Relaxed structures from a DFT study of the recoil ejection of H from the surface of α-cristobalite SiO2(101) with 4.9 single silanols per nm²

They can include metastable forms, forms that only their symmetry keeps from distorting, and reference structures, such as a clean host or a free molecule. Many lattices were held, and may come from another functional. Learned potentials proposed many of the starting structures, and made any amorphous part.

A slab (16 H, 64 O and 32 Si atoms), relaxed in r2SCAN with the first 40 atoms held:
112
Lattice="12.8567 0 0 -2.0524 12.6918 0 0 0 22.3" pbc="T T F"
H 7.08 2.814 2
H 3.353 5.987 2
H -0.375 9.16 2
H 8.755 12.333 2
H 1.73 0.184 2.474
H 10.859 3.357 2.474
H 7.132 6.53 2.474
H 3.405 9.703 2.474
O 5.86 1.102 3.332
O 2.133 4.275 3.332
O 11.262 7.448 3.332
O 7.535 10.621 3.332
Si 6.589 2.542 3.355
Si 2.862 5.715 3.355
Si -0.866 8.888 3.355
Si 8.264 12.061 3.355
Si 2.254 0.294 3.843
O 9.266 0.518 3.773
Si 11.383 3.467 3.843
O 5.539 3.691 3.773
Si 7.656 6.64 3.843
O 1.812 6.864 3.773
Si 3.929 9.813 3.843
O 10.941 10.037 3.773
O 0 2.816 3.898
O 9.129 5.989 3.898
O 5.402 9.162 3.898
O 1.675 12.335 3.898
Si 5.232 0.017 4.345
O 2.383 1.84 4.29
Si 1.505 3.19 4.345
O 11.512 5.013 4.29
Si 10.634 6.363 4.345
O 7.785 8.186 4.29
Si 6.907 9.536 4.345
O 4.058 11.358 4.29
O 7.806 2.577 4.414
O 4.078 5.75 4.414
O 0.351 8.923 4.414
O 9.48 12.096 4.414
Si 9.104 1.719 4.859
O 10.407 2.674 4.862
Si 5.377 4.892 4.858
O 6.679 5.847 4.862
Si 1.65 8.065 4.858
O 2.952 9.02 4.862
Si 10.779 11.238 4.858
O -0.775 12.193 4.862
O 5.242 0.643 5.832
O 1.514 3.818 5.831
O 10.644 6.991 5.831
O 6.917 10.164 5.831
O 8.918 1.162 6.367
O 5.19 4.335 6.366
O 1.463 7.508 6.366
O 10.592 10.679 6.366
Si 4.571 0.426 7.277
O 0.042 2.193 7.28
Si 0.843 3.6 7.276
O 9.171 5.366 7.28
Si 9.973 6.773 7.276
O 5.445 8.54 7.279
Si 6.246 9.946 7.276
O 1.715 11.713 7.281
O 3.571 1.65 7.607
O -0.158 4.822 7.607
O 8.971 7.995 7.606
O 5.245 11.169 7.604
Si 9.369 1.375 7.912
Si 5.642 4.548 7.911
Si 1.915 7.721 7.911
Si 11.043 10.892 7.911
O 10.84 0.777 8.182
O 7.112 3.95 8.181
O 3.386 7.124 8.182
O -0.343 10.294 8.181
O 9.477 2.94 8.285
O 5.751 6.114 8.284
O 2.023 9.286 8.285
O -1.705 12.458 8.283
O 5.729 0.439 8.408
Si 12.387 1.149 8.418
O 2.002 3.614 8.407
Si 8.658 4.322 8.418
O 11.132 6.788 8.406
Si 4.933 7.496 8.417
O 7.403 9.96 8.406
Si 1.203 10.668 8.419
Si 3.325 2.757 8.766
Si -0.402 5.93 8.765
Si 8.726 9.101 8.765
Si 5.001 12.273 8.766
O 8.314 0.59 8.856
O 4.586 3.765 8.856
O 0.86 6.936 8.855
O 9.988 10.108 8.855
O -0.229 1.817 9.887
O 8.897 4.994 9.886
O 5.173 8.167 9.885
O 1.44 11.337 9.888
H 0.682 1.784 10.221
O 2.98 2.024 10.178
H 9.805 4.959 10.225
O -0.746 5.198 10.178
H 6.083 8.135 10.221
O 8.381 8.366 10.177
H 2.349 11.302 10.226
O 4.659 11.536 10.176
H 3.345 1.145 10.349
H 8.743 7.487 10.347
H 5.018 10.655 10.343
H -0.378 4.322 10.353
